Relaxed crystal structures

K2RuSe2 (Immm), relaxed in r2SCAN:
{"group": "Immm", "cell": {"a": 9.702, "b": 7.524, "c": 3.815}, "sites": [["Ru", "2a", 0, 0, 0], ["K", "4f", 0.3125, 0, 0.5], ["Se", "4h", 0, 0.2163, 0.5]]}

NiRuSe4 (P21/c), relaxed in r2SCAN:
{"group": "P2_1/c", "cell": {"a": 6.182, "b": 6.014, "c": 6.194, "beta": 105.43}, "sites": [["Ni", "2a", 0, 0, 0], ["Ru", "2d", 0.5, 0, 0.5], ["Se", "4e", 0.8984, 0.3796, 0.0997], ["Se", "4e", 0.4009, 0.3761, 0.6041]]}

Ni2RuSe6 (P21/c), relaxed in r2SCAN:
{"group": "P2_1/c", "cell": {"a": 9.621, "b": 4.927, "c": 7.094, "beta": 96.8}, "sites": [["Ru", "2a", 0, 0, 0], ["Ni", "4e", 0.3324, -0.0021, 0.3376], ["Se", "4e", 0.1248, 0.2001, 0.747], ["Se", "4e", 0.4609, 0.1946, 0.0824], ["Se", "4e", 0.7939, 0.2056, 0.4144]]}

Ni2RuSe6 (Pbca), relaxed in r2SCAN:
{"group": "Pbca", "cell": {"a": 18.03, "b": 6.014, "c": 6.009}, "sites": [["Ru", "4a", 0, 0, 0], ["Ni", "8c", 0.3339, 0.0027, 0.0004], ["Se", "8c", 0.1272, 0.3861, 0.3889], ["Se", "8c", 0.4626, 0.3798, 0.3789], ["Se", "8c", 0.7944, 0.3836, 0.3846]]}

Ni2RuSe6 (Pca21), relaxed in r2SCAN:
{"group": "Pca2_1", "cell": {"a": 6.011, "b": 18.033, "c": 6.001}, "sites": [["Ru", "4a", 0.0015, 0.9178, 0], ["Ni", "4a", -0.0033, 0.2486, 0.0022], ["Ni", "4a", -0.0001, 0.5834, 0.0013], ["Se", "4a", 0.3798, 0.0441, 0.3825], ["Se", "4a", 0.3834, 0.378, 0.3879], ["Se", "4a", 0.3843, 0.7117, 0.3878], ["Se", "4a", 0.6203, 0.1208, 0.6233], ["Se", "4a", 0.6156, 0.4545, 0.6148], ["Se", "4a", 0.6143, 0.7906, 0.614]]}

KRuSe2 (C2/c), relaxed in r2SCAN:
{"group": "C2/c", "cell": {"a": 7.267, "b": 11.673, "c": 5.606, "beta": 113.34}, "sites": [["K", "4e", 0, 0.3624, 0.25], ["Ru", "4e", 0, 0.9998, 0.25], ["Se", "8f", 0.206, 0.1164, 0.1066]]}

CsRuSe2 (C2/c), relaxed in r2SCAN:
{"group": "C2/c", "cell": {"a": 7.915, "b": 12.48, "c": 5.635, "beta": 110.84}, "sites": [["Cs", "4e", 0, 0.3592, 0.25], ["Ru", "4e", 0, 0.0002, 0.25], ["Se", "8f", 0.1862, 0.1086, 0.0928]]}

CsRuSe2 (C2/m), relaxed in r2SCAN:
{"group": "C2/m", "cell": {"a": 14.25, "b": 5.607, "c": 7.385, "beta": 119.16}, "sites": [["Cs", "4i", 0.1669, 0, 0.6565], ["Ru", "4g", 0, 0.2503, 0], ["Se", "4i", 0.1559, 0, 0.1416], ["Se", "4i", 0.5037, 0, 0.2645]]}

CsRuSe2 (Fddd), relaxed in r2SCAN:
{"group": "Fddd", "origin": 1, "cell": {"a": 5.635, "b": 14.796, "c": 24.964}, "sites": [["Ru", "8a", 0, 0, 0], ["Ru", "8b", 0, 0, 0.5], ["Cs", "16g", 0, 0, 0.1796], ["Se", "32h", 0.7498, 0.0931, 0.0543]]}

CsRu2Se3 (Cmcm), relaxed in r2SCANh:
{"group": "Cmcm", "cell": {"a": 9.944, "b": 11.95, "c": 5.639}, "sites": [["Cs", "4c", 0.5, 0.1668, 0.25], ["Ru", "8e", 0.3631, 0.5, 0], ["Se", "4c", 0.5, 0.6177, 0.25], ["Se", "8g", 0.2271, 0.3881, 0.25]]}

RbRuSe2 (C2/c), relaxed in r2SCAN:
{"group": "C2/c", "cell": {"a": 7.543, "b": 12.039, "c": 5.62, "beta": 112.11}, "sites": [["Rb", "4e", 0, 0.3605, 0.25], ["Ru", "4e", 0, 0, 0.25], ["Se", "8f", 0.197, 0.113, 0.0998]]}
